Relaxed structures from a DFT study of these cases:
- a 2-atom Ru cluster on bare TiN(111), ending in Ti
- a single Ru adatom on bare TiN(111), ending in Ti
- a 3-atom Ru cluster on bare TiN(111), ending in Ti
- a 4-atom Ru cluster on bare TiN(111), ending in Ti
- a 5-atom Ru cluster on bare TiN(111), ending in Ti
- a 6-atom Ru cluster on bare TiN(111), ending in Ti

They can include metastable forms and reference structures, such as a clean host or a free molecule. Learned potentials proposed many of the starting structures, and made any amorphous part.

A slab (N36O12RuTi48), relaxed in PBEsol with the first 48 atoms held:
97
Lattice="10.3475 0 0 -5.1737 8.9612 0 0 0 26.7" pbc="T T F"
O 1.725 0 2
O 6.898 0 2
O -0.862 1.494 2
O 4.311 1.494 2
O 1.725 2.987 2
O 6.898 2.987 2
O -0.862 4.481 2
O 4.311 4.481 2
O -3.449 5.974 2
O 1.725 5.974 2
O -0.862 7.468 2
O 4.311 7.468 2
Ti 3.449 0 2.95
Ti 8.623 0 2.95
Ti 0.862 1.494 2.95
Ti 6.036 1.494 2.95
Ti -1.725 2.987 2.95
Ti 3.449 2.987 2.95
Ti 0.862 4.481 2.95
Ti 6.036 4.481 2.95
Ti -1.725 5.974 2.95
Ti 3.449 5.974 2.95
Ti -4.312 7.468 2.95
Ti 0.862 7.468 2.95
N 0 0 4.17
N 5.174 0 4.17
N 2.587 1.494 4.17
N 7.761 1.494 4.17
N 0 2.987 4.17
N 5.174 2.987 4.17
N -2.587 4.481 4.17
N 2.587 4.481 4.17
N 0 5.974 4.17
N 5.174 5.974 4.17
N -2.587 7.468 4.17
N 2.587 7.468 4.17
Ti 1.725 0 5.389
Ti 6.898 0 5.389
Ti -0.862 1.494 5.389
Ti 4.311 1.494 5.389
Ti 1.725 2.987 5.389
Ti 6.898 2.987 5.389
Ti -0.862 4.481 5.389
Ti 4.311 4.481 5.389
Ti -3.449 5.974 5.389
Ti 1.725 5.974 5.389
Ti -0.862 7.468 5.389
Ti 4.311 7.468 5.389
N 8.631 0.013 6.611
N 0.867 1.499 6.615
N 6.041 1.493 6.614
N -1.723 2.993 6.615
N 3.458 2.979 6.61
N 0.861 4.479 6.606
N 6.034 4.482 6.615
N -1.736 5.977 6.609
N 3.456 5.976 6.605
N -4.315 7.472 6.614
N 0.86 7.474 6.606
N -1.723 8.96 6.615
Ti 0.001 0.012 7.85
Ti 2.598 1.49 7.848
Ti 7.771 1.501 7.849
Ti 5.176 2.977 7.848
Ti 2.602 4.459 7.817
Ti 7.752 4.488 7.848
Ti -0.026 5.976 7.817
Ti -2.597 7.464 7.848
Ti 2.6 7.492 7.817
Ti 0.006 2.998 7.854
Ti 5.166 5.976 7.851
Ti 0.005 8.955 7.852
N 1.727 5.978 8.926
N 1.726 0.004 9.07
N 6.91 0.01 9.064
N -0.861 1.496 9.08
N 4.313 1.499 9.081
N 1.736 2.982 9.062
N 6.9 2.99 9.07
N -0.873 4.489 9.063
N 4.317 4.471 9.062
N -3.446 5.979 9.081
N -0.873 7.467 9.063
N 4.314 7.483 9.063
Ti 3.454 0.005 10.146
Ti 0.868 1.502 10.146
Ti 6.039 1.496 10.147
Ti -1.721 2.995 10.146
Ti 6.037 4.487 10.146
Ti -4.311 7.472 10.147
Ti 3.437 3.019 10.159
Ti 0.905 4.554 10.161
Ti -1.692 5.98 10.157
Ti 3.378 5.978 10.16
Ti 0.902 7.407 10.161
Ti 3.439 8.943 10.161
Ru 1.739 5.983 11.901

A slab (N36O12RuTi48, net moment 2.9 μB), relaxed in PBEsol with the first 48 atoms held:
97
Lattice="10.3475 0 0 -5.1737 8.9612 0 0 0 26.7" pbc="T T F"
O 1.725 0 2
O 6.898 0 2
O -0.862 1.494 2
O 4.311 1.494 2
O 1.725 2.987 2
O 6.898 2.987 2
O -0.862 4.481 2
O 4.311 4.481 2
O -3.449 5.974 2
O 1.725 5.974 2
O -0.862 7.468 2
O 4.311 7.468 2
Ti 3.449 0 2.95
Ti 8.623 0 2.95
Ti 0.862 1.494 2.95
Ti 6.036 1.494 2.95
Ti -1.725 2.987 2.95
Ti 3.449 2.987 2.95
Ti 0.862 4.481 2.95
Ti 6.036 4.481 2.95
Ti -1.725 5.974 2.95
Ti 3.449 5.974 2.95
Ti -4.312 7.468 2.95
Ti 0.862 7.468 2.95
N 0 0 4.17
N 5.174 0 4.17
N 2.587 1.494 4.17
N 7.761 1.494 4.17
N 0 2.987 4.17
N 5.174 2.987 4.17
N -2.587 4.481 4.17
N 2.587 4.481 4.17
N 0 5.974 4.17
N 5.174 5.974 4.17
N -2.587 7.468 4.17
N 2.587 7.468 4.17
Ti 1.725 0 5.389
Ti 6.898 0 5.389
Ti -0.862 1.494 5.389
Ti 4.311 1.494 5.389
Ti 1.725 2.987 5.389
Ti 6.898 2.987 5.389
Ti -0.862 4.481 5.389
Ti 4.311 4.481 5.389
Ti -3.449 5.974 5.389
Ti 1.725 5.974 5.389
Ti -0.862 7.468 5.389
Ti 4.311 7.468 5.389
N 3.44 0.001 6.614
N 8.629 0.011 6.603
N 0.867 1.501 6.614
N 6.039 1.487 6.612
N -1.721 2.995 6.614
N 3.453 2.979 6.614
N 0.866 4.487 6.612
N 6.041 4.473 6.614
N -1.734 5.974 6.614
N 3.455 5.963 6.603
N 0.85 7.468 6.603
N 6.029 7.468 6.612
Ti 0.005 0.018 7.839
Ti 7.773 1.507 7.839
Ti 0.011 3.006 7.841
Ti 5.185 2.968 7.841
Ti 2.599 4.467 7.839
Ti -0.018 5.979 7.839
Ti 5.179 5.956 7.839
Ti -2.609 7.468 7.841
Ti 2.586 7.468 7.776
Ti -0.018 8.957 7.839
Ti 2.587 1.493 7.855
Ti -2.587 4.481 7.855
N 6.896 0.003 9.017
N 1.723 5.971 9.016
N 4.315 7.468 9.016
N 1.718 -0.001 9.078
N -0.854 1.509 9.067
N 4.315 1.488 9.078
N 1.727 2.993 9.078
N 6.901 2.981 9.078
N -0.859 4.486 9.078
N 4.321 4.465 9.068
N 6.892 5.975 9.078
N -0.88 7.468 9.068
Ti 0.85 1.496 10.145
Ti -1.717 2.977 10.145
Ti 3.457 2.997 10.145
Ti 6.024 4.479 10.146
Ti -1.72 5.986 10.145
Ti -1.72 8.95 10.145
Ti 6.046 1.477 10.162
Ti 0.872 4.497 10.162
Ti 3.399 6.061 10.17
Ti 0.963 7.467 10.172
Ti 6.017 7.468 10.162
Ti 3.399 8.874 10.171
Ru 2.591 7.465 11.915

A slab (N36O12RuTi48, net moment 6 μB), relaxed in r2SCAN+rVV10 with the first 48 atoms held:
97
Lattice="10.3475 0 0 -5.1737 8.9612 0 0 0 26.7" pbc="T T F"
O 1.725 0 2
O 6.898 0 2
O -0.862 1.494 2
O 4.311 1.494 2
O 1.725 2.987 2
O 6.898 2.987 2
O -0.862 4.481 2
O 4.311 4.481 2
O -3.449 5.974 2
O 1.725 5.974 2
O -0.862 7.468 2
O 4.311 7.468 2
Ti 3.449 0 2.95
Ti 8.623 0 2.95
Ti 0.862 1.494 2.95
Ti 6.036 1.494 2.95
Ti -1.725 2.987 2.95
Ti 3.449 2.987 2.95
Ti 0.862 4.481 2.95
Ti 6.036 4.481 2.95
Ti -1.725 5.974 2.95
Ti 3.449 5.974 2.95
Ti -4.312 7.468 2.95
Ti 0.862 7.468 2.95
N 0 0 4.17
N 5.174 0 4.17
N 2.587 1.494 4.17
N 7.761 1.494 4.17
N 0 2.987 4.17
N 5.174 2.987 4.17
N -2.587 4.481 4.17
N 2.587 4.481 4.17
N 0 5.974 4.17
N 5.174 5.974 4.17
N -2.587 7.468 4.17
N 2.587 7.468 4.17
Ti 1.725 0 5.389
Ti 6.898 0 5.389
Ti -0.862 1.494 5.389
Ti 4.311 1.494 5.389
Ti 1.725 2.987 5.389
Ti 6.898 2.987 5.389
Ti -0.862 4.481 5.389
Ti 4.311 4.481 5.389
Ti -3.449 5.974 5.389
Ti 1.725 5.974 5.389
Ti -0.862 7.468 5.389
Ti 4.311 7.468 5.389
N 3.442 0.002 6.63
N 8.628 0.009 6.617
N 0.868 1.499 6.63
N 6.04 1.487 6.627
N -1.723 2.994 6.63
N 3.451 2.98 6.63
N 0.866 4.487 6.627
N 6.041 4.476 6.63
N -1.732 5.972 6.63
N 3.454 5.966 6.617
N 0.853 7.468 6.617
N 6.028 7.468 6.627
Ti 2.587 7.468 7.804
Ti 0.004 0.016 7.864
Ti 2.587 1.494 7.885
Ti 7.772 1.505 7.864
Ti 0.01 3.004 7.861
Ti 5.184 2.97 7.861
Ti -2.587 4.481 7.885
Ti 2.598 4.47 7.864
Ti -0.015 5.979 7.864
Ti 5.177 5.959 7.864
Ti -2.607 7.468 7.861
Ti -0.015 8.957 7.864
N 6.898 0.001 9.05
N 1.724 5.973 9.05
N 4.313 7.468 9.05
N -0.853 1.51 9.078
N 4.314 1.493 9.096
N 1.724 2.99 9.096
N 6.897 2.984 9.096
N -0.859 4.481 9.096
N 4.321 4.465 9.078
N -3.451 5.977 9.096
N -0.881 7.468 9.078
N -3.451 8.959 9.096
Ti 0.841 1.491 10.209
Ti 6.044 1.48 10.22
Ti 3.457 3.007 10.209
Ti 8.631 2.968 10.209
Ti 0.87 4.494 10.22
Ti 6.015 4.484 10.209
Ti -1.711 5.991 10.209
Ti 3.406 6.051 10.231
Ti 0.95 7.468 10.231
Ti 6.02 7.468 10.22
Ti -1.712 8.945 10.209
Ti 3.405 8.885 10.231
Ru 2.588 7.467 11.966

A slab (N36O12RuTi48, net moment 4.5 μB), relaxed in RPBE with the first 48 atoms held:
97
Lattice="10.3475 0 0 -5.1737 8.9612 0 0 0 26.7" pbc="T T F"
O 1.725 0 2
O 6.898 0 2
O -0.862 1.494 2
O 4.311 1.494 2
O 1.725 2.987 2
O 6.898 2.987 2
O -0.862 4.481 2
O 4.311 4.481 2
O -3.449 5.974 2
O 1.725 5.974 2
O -0.862 7.468 2
O 4.311 7.468 2
Ti 3.449 0 2.95
Ti 8.623 0 2.95
Ti 0.862 1.494 2.95
Ti 6.036 1.494 2.95
Ti -1.725 2.987 2.95
Ti 3.449 2.987 2.95
Ti 0.862 4.481 2.95
Ti 6.036 4.481 2.95
Ti -1.725 5.974 2.95
Ti 3.449 5.974 2.95
Ti -4.312 7.468 2.95
Ti 0.862 7.468 2.95
N 0 0 4.17
N 5.174 0 4.17
N 2.587 1.494 4.17
N 7.761 1.494 4.17
N 0 2.987 4.17
N 5.174 2.987 4.17
N -2.587 4.481 4.17
N 2.587 4.481 4.17
N 0 5.974 4.17
N 5.174 5.974 4.17
N -2.587 7.468 4.17
N 2.587 7.468 4.17
Ti 1.725 0 5.389
Ti 6.898 0 5.389
Ti -0.862 1.494 5.389
Ti 4.311 1.494 5.389
Ti 1.725 2.987 5.389
Ti 6.898 2.987 5.389
Ti -0.862 4.481 5.389
Ti 4.311 4.481 5.389
Ti -3.449 5.974 5.389
Ti 1.725 5.974 5.389
Ti -0.862 7.468 5.389
Ti 4.311 7.468 5.389
N 3.442 0.001 6.663
N 8.628 0.008 6.651
N 0.867 1.499 6.663
N 6.039 1.488 6.66
N -1.722 2.994 6.663
N 3.452 2.981 6.663
N 0.866 4.486 6.66
N 6.04 4.475 6.663
N -1.732 5.973 6.663
N 3.454 5.966 6.651
N 0.853 7.468 6.651
N 6.03 7.468 6.66
Ti 0.004 0.016 7.919
Ti 2.587 1.494 7.936
Ti 7.773 1.505 7.919
Ti 0.01 3.004 7.919
Ti 5.184 2.97 7.919
Ti -2.587 4.481 7.936
Ti 2.599 4.469 7.92
Ti -0.016 5.979 7.92
Ti 5.178 5.958 7.919
Ti -2.607 7.468 7.92
Ti 2.587 7.468 7.864
Ti -0.016 8.957 7.92
N 6.897 0.002 9.128
N 1.723 5.972 9.129
N 4.314 7.468 9.128
N 1.721 -0.001 9.176
N -0.853 1.51 9.164
N 4.314 1.49 9.177
N 1.726 2.991 9.177
N 6.9 2.983 9.176
N -0.859 4.484 9.177
N 4.321 4.464 9.165
N 6.894 5.975 9.177
N -0.882 7.468 9.165
Ti 0.848 1.494 10.298
Ti 6.043 1.482 10.314
Ti -1.717 2.975 10.298
Ti 3.457 2.999 10.298
Ti 0.869 4.492 10.314
Ti 6.022 4.48 10.298
Ti -1.718 5.987 10.298
Ti 3.405 6.051 10.326
Ti 0.95 7.468 10.325
Ti 6.022 7.468 10.314
Ti -1.718 8.949 10.298
Ti 3.405 8.885 10.325
Ru 2.588 7.468 12.114

A slab (N36O12Ru2Ti48), relaxed in PBEsol with the first 48 atoms held:
98
Lattice="10.3475 0 0 -5.1737 8.9612 0 0 0 26.7" pbc="T T F"
O 1.725 0 2
O 6.898 0 2
O -0.862 1.494 2
O 4.311 1.494 2
O 1.725 2.987 2
O 6.898 2.987 2
O -0.862 4.481 2
O 4.311 4.481 2
O -3.449 5.974 2
O 1.725 5.974 2
O -0.862 7.468 2
O 4.311 7.468 2
Ti 3.449 0 2.95
Ti 8.623 0 2.95
Ti 0.862 1.494 2.95
Ti 6.036 1.494 2.95
Ti -1.725 2.987 2.95
Ti 3.449 2.987 2.95
Ti 0.862 4.481 2.95
Ti 6.036 4.481 2.95
Ti -1.725 5.974 2.95
Ti 3.449 5.974 2.95
Ti -4.312 7.468 2.95
Ti 0.862 7.468 2.95
N 0 0 4.17
N 5.174 0 4.17
N 2.587 1.494 4.17
N 7.761 1.494 4.17
N 0 2.987 4.17
N 5.174 2.987 4.17
N -2.587 4.481 4.17
N 2.587 4.481 4.17
N 0 5.974 4.17
N 5.174 5.974 4.17
N -2.587 7.468 4.17
N 2.587 7.468 4.17
Ti 1.725 0 5.389
Ti 6.898 0 5.389
Ti -0.862 1.494 5.389
Ti 4.311 1.494 5.389
Ti 1.725 2.987 5.389
Ti 6.898 2.987 5.389
Ti -0.862 4.481 5.389
Ti 4.311 4.481 5.389
Ti -3.449 5.974 5.389
Ti 1.725 5.974 5.389
Ti -0.862 7.468 5.389
Ti 4.311 7.468 5.389
N 3.432 0 6.613
N 8.618 0.009 6.592
N 0.871 1.507 6.606
N 6.031 1.487 6.612
N -1.717 2.988 6.612
N 3.458 2.986 6.614
N 0.87 4.495 6.613
N 6.044 4.467 6.617
N -1.729 5.966 6.614
N 3.459 5.969 6.605
N 0.846 7.467 6.606
N 6.036 7.457 6.605
Ti 0.001 0.013 7.785
Ti 7.755 1.502 7.827
Ti 0.026 3.014 7.842
Ti 5.184 2.963 7.85
Ti -2.571 4.459 7.85
Ti 2.613 4.483 7.84
Ti 5.19 5.946 7.844
Ti -2.603 7.446 7.84
Ti 2.574 7.473 7.784
Ti -0.036 8.952 7.842
Ti 2.589 1.514 7.853
Ti -0.02 5.983 7.853
N 1.725 0.003 9.025
N 6.884 0.007 9.015
N -0.862 1.509 9.015
N 1.721 5.976 9.025
N 4.312 7.466 8.994
N 4.312 1.487 9.087
N 1.737 3.007 9.084
N 6.907 2.971 9.089
N -0.858 4.476 9.087
N 4.327 4.466 9.084
N 6.903 5.954 9.084
N -0.886 7.467 9.085
Ti 3.448 2.993 10.145
Ti 6.037 4.479 10.137
Ti -1.729 5.977 10.145
Ti 0.807 1.408 10.182
Ti 6.055 1.459 10.159
Ti -1.704 2.953 10.159
Ti 0.869 4.488 10.151
Ti 3.392 6.069 10.19
Ti 0.964 7.472 10.183
Ti -4.366 7.564 10.191
Ti 3.492 8.887 10.185
Ti -1.735 8.959 10.151
Ru 2.617 7.432 11.919
Ru 5.188 8.917 11.919

A slab (N36O12Ru2Ti48, net moment 4.4 μB), relaxed in r2SCAN+rVV10 with the first 48 atoms held:
98
Lattice="10.3475 0 0 -5.1737 8.9612 0 0 0 26.7" pbc="T T F"
O 1.725 0 2
O 6.898 0 2
O -0.862 1.494 2
O 4.311 1.494 2
O 1.725 2.987 2
O 6.898 2.987 2
O -0.862 4.481 2
O 4.311 4.481 2
O -3.449 5.974 2
O 1.725 5.974 2
O -0.862 7.468 2
O 4.311 7.468 2
Ti 3.449 0 2.95
Ti 8.623 0 2.95
Ti 0.862 1.494 2.95
Ti 6.036 1.494 2.95
Ti -1.725 2.987 2.95
Ti 3.449 2.987 2.95
Ti 0.862 4.481 2.95
Ti 6.036 4.481 2.95
Ti -1.725 5.974 2.95
Ti 3.449 5.974 2.95
Ti -4.312 7.468 2.95
Ti 0.862 7.468 2.95
N 0 0 4.17
N 5.174 0 4.17
N 2.587 1.494 4.17
N 7.761 1.494 4.17
N 0 2.987 4.17
N 5.174 2.987 4.17
N -2.587 4.481 4.17
N 2.587 4.481 4.17
N 0 5.974 4.17
N 5.174 5.974 4.17
N -2.587 7.468 4.17
N 2.587 7.468 4.17
Ti 1.725 0 5.389
Ti 6.898 0 5.389
Ti -0.862 1.494 5.389
Ti 4.311 1.494 5.389
Ti 1.725 2.987 5.389
Ti 6.898 2.987 5.389
Ti -0.862 4.481 5.389
Ti 4.311 4.481 5.389
Ti -3.449 5.974 5.389
Ti 1.725 5.974 5.389
Ti -0.862 7.468 5.389
Ti 4.311 7.468 5.389
N 3.433 0 6.627
N 8.618 0.008 6.605
N 0.87 1.504 6.619
N 6.032 1.487 6.627
N -1.717 2.988 6.627
N 3.456 2.986 6.631
N 0.87 4.494 6.627
N 6.043 4.469 6.632
N -1.726 5.968 6.631
N 3.459 5.973 6.619
N 0.849 7.466 6.619
N 6.033 7.459 6.618
Ti 0 0.015 7.812
Ti 2.574 7.475 7.811
Ti 2.588 1.511 7.88
Ti 7.756 1.502 7.851
Ti 0.026 3.01 7.862
Ti 5.184 2.966 7.875
Ti -2.574 4.461 7.876
Ti 2.613 4.486 7.864
Ti 5.189 5.948 7.868
Ti -0.016 5.982 7.88
Ti -2.605 7.447 7.864
Ti -0.033 8.95 7.862
N 6.886 0.003 9.046
N -0.859 1.506 9.046
N 4.31 7.471 9.029
N 1.726 0.002 9.056
N 4.314 1.488 9.103
N 1.734 3.007 9.089
N 6.904 2.979 9.11
N -0.858 4.476 9.103
N 4.324 4.463 9.094
N 1.722 5.973 9.056
N 6.907 5.955 9.094
N -0.885 7.47 9.088
Ti 0.817 1.42 10.236
Ti 6.057 1.458 10.217
Ti -1.704 2.951 10.217
Ti 3.439 2.994 10.208
Ti 0.871 4.473 10.217
Ti 6.031 4.49 10.2
Ti -1.725 5.986 10.208
Ti 3.398 6.06 10.248
Ti 0.949 7.47 10.236
Ti -4.36 7.555 10.248
Ti -1.722 8.951 10.216
Ti 3.487 8.896 10.258
Ru 2.599 7.422 11.97
Ru -5.141 8.927 11.969

A slab (N36O12Ru2Ti48, net moment 2.6 μB), relaxed in RPBE with the first 48 atoms held:
98
Lattice="10.3475 0 0 -5.1737 8.9612 0 0 0 26.7" pbc="T T F"
O 1.725 0 2
O 6.898 0 2
O -0.862 1.494 2
O 4.311 1.494 2
O 1.725 2.987 2
O 6.898 2.987 2
O -0.862 4.481 2
O 4.311 4.481 2
O -3.449 5.974 2
O 1.725 5.974 2
O -0.862 7.468 2
O 4.311 7.468 2
Ti 3.449 0 2.95
Ti 8.623 0 2.95
Ti 0.862 1.494 2.95
Ti 6.036 1.494 2.95
Ti -1.725 2.987 2.95
Ti 3.449 2.987 2.95
Ti 0.862 4.481 2.95
Ti 6.036 4.481 2.95
Ti -1.725 5.974 2.95
Ti 3.449 5.974 2.95
Ti -4.312 7.468 2.95
Ti 0.862 7.468 2.95
N 0 0 4.17
N 5.174 0 4.17
N 2.587 1.494 4.17
N 7.761 1.494 4.17
N 0 2.987 4.17
N 5.174 2.987 4.17
N -2.587 4.481 4.17
N 2.587 4.481 4.17
N 0 5.974 4.17
N 5.174 5.974 4.17
N -2.587 7.468 4.17
N 2.587 7.468 4.17
Ti 1.725 0 5.389
Ti 6.898 0 5.389
Ti -0.862 1.494 5.389
Ti 4.311 1.494 5.389
Ti 1.725 2.987 5.389
Ti 6.898 2.987 5.389
Ti -0.862 4.481 5.389
Ti 4.311 4.481 5.389
Ti -3.449 5.974 5.389
Ti 1.725 5.974 5.389
Ti -0.862 7.468 5.389
Ti 4.311 7.468 5.389
N 8.619 0.008 6.642
N 3.435 0 6.66
N 0.869 1.504 6.654
N 6.033 1.487 6.661
N -1.717 2.987 6.661
N 3.457 2.986 6.663
N 0.87 4.493 6.66
N 6.043 4.469 6.665
N -1.728 5.967 6.663
N 3.458 5.972 6.653
N 0.85 7.467 6.654
N 6.034 7.459 6.653
Ti -0.002 0.013 7.873
Ti 2.589 1.513 7.931
Ti 7.756 1.501 7.908
Ti 0.026 3.014 7.92
Ti 5.185 2.966 7.931
Ti -2.574 4.46 7.931
Ti 2.612 4.484 7.919
Ti 5.189 5.947 7.925
Ti -0.018 5.982 7.931
Ti -2.603 7.447 7.919
Ti 2.577 7.476 7.873
Ti -0.036 8.952 7.92
N 1.725 0.003 9.132
N 6.885 0.006 9.125
N -0.861 1.508 9.125
N 1.722 5.975 9.131
N 4.311 7.468 9.114
N 4.313 1.488 9.185
N 1.738 3.01 9.176
N 6.906 2.974 9.189
N -0.858 4.477 9.185
N 4.326 4.465 9.178
N 6.904 5.954 9.178
N -0.889 7.467 9.176
Ti 0.822 1.426 10.327
Ti 6.056 1.46 10.311
Ti -1.706 2.954 10.31
Ti 3.447 2.994 10.295
Ti 0.869 4.484 10.307
Ti 6.036 4.481 10.291
Ti -1.729 5.979 10.295
Ti 3.396 6.054 10.345
Ti 0.941 7.469 10.327
Ti -4.354 7.554 10.346
Ti -1.731 8.958 10.306
Ti 3.489 8.892 10.359
Ru 2.567 7.417 12.115
Ru -5.12 8.953 12.115

A slab (N36O12Ru3Ti48), relaxed in PBEsol with the first 48 atoms held:
99
Lattice="10.3475 0 0 -5.1737 8.9612 0 0 0 26.7" pbc="T T F"
O 1.725 0 2
O 6.898 0 2
O -0.862 1.494 2
O 4.311 1.494 2
O 1.725 2.987 2
O 6.898 2.987 2
O -0.862 4.481 2
O 4.311 4.481 2
O -3.449 5.974 2
O 1.725 5.974 2
O -0.862 7.468 2
O 4.311 7.468 2
Ti 3.449 0 2.95
Ti 8.623 0 2.95
Ti 0.862 1.494 2.95
Ti 6.036 1.494 2.95
Ti -1.725 2.987 2.95
Ti 3.449 2.987 2.95
Ti 0.862 4.481 2.95
Ti 6.036 4.481 2.95
Ti -1.725 5.974 2.95
Ti 3.449 5.974 2.95
Ti -4.312 7.468 2.95
Ti 0.862 7.468 2.95
N 0 0 4.17
N 5.174 0 4.17
N 2.587 1.494 4.17
N 7.761 1.494 4.17
N 0 2.987 4.17
N 5.174 2.987 4.17
N -2.587 4.481 4.17
N 2.587 4.481 4.17
N 0 5.974 4.17
N 5.174 5.974 4.17
N -2.587 7.468 4.17
N 2.587 7.468 4.17
Ti 1.725 0 5.389
Ti 6.898 0 5.389
Ti -0.862 1.494 5.389
Ti 4.311 1.494 5.389
Ti 1.725 2.987 5.389
Ti 6.898 2.987 5.389
Ti -0.862 4.481 5.389
Ti 4.311 4.481 5.389
Ti -3.449 5.974 5.389
Ti 1.725 5.974 5.389
Ti -0.862 7.468 5.389
Ti 4.311 7.468 5.389
N 8.624 0.017 6.606
N 0.864 1.495 6.614
N 6.05 1.503 6.606
N -1.712 3.008 6.615
N 3.461 2.969 6.616
N 0.875 4.475 6.607
N 6.036 4.483 6.614
N -1.736 5.983 6.607
N 3.452 5.961 6.607
N 0.863 7.469 6.584
N 6.015 7.469 6.616
N -1.737 8.957 6.607
Ti 5.171 0.005 7.783
Ti 10.328 0.027 7.848
Ti 2.575 1.464 7.849
Ti 7.785 1.536 7.846
Ti 0.032 2.993 7.85
Ti 5.206 2.984 7.848
Ti 2.613 4.439 7.847
Ti -2.598 4.512 7.85
Ti 5.154 5.949 7.848
Ti -0.002 5.971 7.782
Ti -2.636 7.47 7.847
Ti 2.592 7.468 7.783
N 6.904 0.01 8.995
N 4.316 1.491 9.035
N -0.858 4.487 9.034
N 1.73 5.969 8.995
N -0.869 7.47 8.995
N 4.307 7.471 9.035
N -0.856 1.517 9.096
N 1.742 2.973 9.092
N 6.915 3.004 9.096
N 4.32 4.46 9.094
N 6.877 5.982 9.092
N -3.471 8.958 9.094
Ti 0.866 1.498 10.148
Ti -1.715 3.003 10.145
Ti 3.457 2.981 10.147
Ti 6.037 4.486 10.148
Ti 6.027 7.472 10.147
Ti 5.989 1.396 10.2
Ti 0.818 4.587 10.201
Ti -1.61 5.99 10.2
Ti 3.388 6.07 10.2
Ti 0.865 7.473 10.187
Ti 3.388 8.871 10.2
Ti -1.61 8.956 10.2
Ru 5.168 0.009 11.92
Ru -0.005 5.969 11.919
Ru 2.598 7.463 11.92

A slab (N36O12Ru3Ti48), relaxed in PBEsol with the first 48 atoms held:
99
Lattice="10.3475 0 0 -5.1737 8.9612 0 0 0 26.7" pbc="T T F"
O 1.725 0 2
O 6.898 0 2
O -0.862 1.494 2
O 4.311 1.494 2
O 1.725 2.987 2
O 6.898 2.987 2
O -0.862 4.481 2
O 4.311 4.481 2
O -3.449 5.974 2
O 1.725 5.974 2
O -0.862 7.468 2
O 4.311 7.468 2
Ti 3.449 0 2.95
Ti 8.623 0 2.95
Ti 0.862 1.494 2.95
Ti 6.036 1.494 2.95
Ti -1.725 2.987 2.95
Ti 3.449 2.987 2.95
Ti 0.862 4.481 2.95
Ti 6.036 4.481 2.95
Ti -1.725 5.974 2.95
Ti 3.449 5.974 2.95
Ti -4.312 7.468 2.95
Ti 0.862 7.468 2.95
N 0 0 4.17
N 5.174 0 4.17
N 2.587 1.494 4.17
N 7.761 1.494 4.17
N 0 2.987 4.17
N 5.174 2.987 4.17
N -2.587 4.481 4.17
N 2.587 4.481 4.17
N 0 5.974 4.17
N 5.174 5.974 4.17
N -2.587 7.468 4.17
N 2.587 7.468 4.17
Ti 1.725 0 5.389
Ti 6.898 0 5.389
Ti -0.862 1.494 5.389
Ti 4.311 1.494 5.389
Ti 1.725 2.987 5.389
Ti 6.898 2.987 5.389
Ti -0.862 4.481 5.389
Ti 4.311 4.481 5.389
Ti -3.449 5.974 5.389
Ti 1.725 5.974 5.389
Ti -0.862 7.468 5.389
Ti 4.311 7.468 5.389
N 3.442 0 6.608
N 8.624 0 6.611
N 0.851 1.487 6.62
N 6.05 1.5 6.595
N -1.723 3.004 6.613
N 3.444 2.973 6.607
N 0.862 4.466 6.609
N 6.035 4.495 6.609
N -1.73 5.988 6.607
N 3.451 5.958 6.613
N 0.876 7.462 6.595
N 6.025 7.474 6.62
Ti 5.199 0 7.772
Ti 2.562 1.478 7.847
Ti 7.782 1.51 7.824
Ti 5.184 2.996 7.794
Ti 2.576 4.435 7.842
Ti -2.598 4.526 7.841
Ti 0.011 5.965 7.794
Ti -2.613 7.483 7.847
Ti 2.607 7.451 7.824
Ti 10.319 0 7.864
Ti -0.008 2.979 7.85
Ti 5.167 5.982 7.851
N 6.919 0 9.012
N 4.317 1.49 9.007
N 6.912 3.001 9.027
N -0.868 4.479 9.039
N 4.306 4.482 9.039
N 1.738 5.96 9.027
N -0.857 7.471 9.007
N 1.705 0 9.094
N 9.472 1.497 9.097
N 1.712 2.967 9.09
N -3.461 5.994 9.09
N 4.298 7.464 9.097
Ti 0.868 1.505 10.142
Ti 6.041 7.455 10.142
Ti 3.565 0 10.209
Ti 8.568 0 10.155
Ti 5.964 1.493 10.197
Ti 3.55 2.988 10.196
Ti 8.598 2.992 10.163
Ti 5.987 4.395 10.186
Ti 0.813 4.567 10.187
Ti -1.623 5.973 10.195
Ti 3.424 5.969 10.164
Ti 0.791 7.469 10.196
Ru 5.119 0 11.919
Ru 5.132 2.943 11.93
Ru -0.041 6.02 11.931
